Relaxed surfaces of Si7Se2 (I-4m2)

Miller indices refer to the conventional cell with roughly a = 3.8 Å, c = 27.4 Å. A slab's termination, or an adsorbate's site, needn't be the most stable one. Unless it was free, the lattice is the bulk crystal's, which may come from another functional.

A (001) slab (2 Se and 7 Si atoms), relaxed in r2SCAN+rVV10:
9
Lattice="3.781 0 0 0 3.781 0 0 0 24.9218" pbc="T T F"
Se 0 0 6.951
Si 0 1.891 8.354
Si 1.891 1.891 9.711
Si 1.891 0 11.086
Si 0 0 12.461
Si 0 1.891 13.836
Si 1.891 1.891 15.211
Si 1.891 0 16.568
Se 0 0 17.971
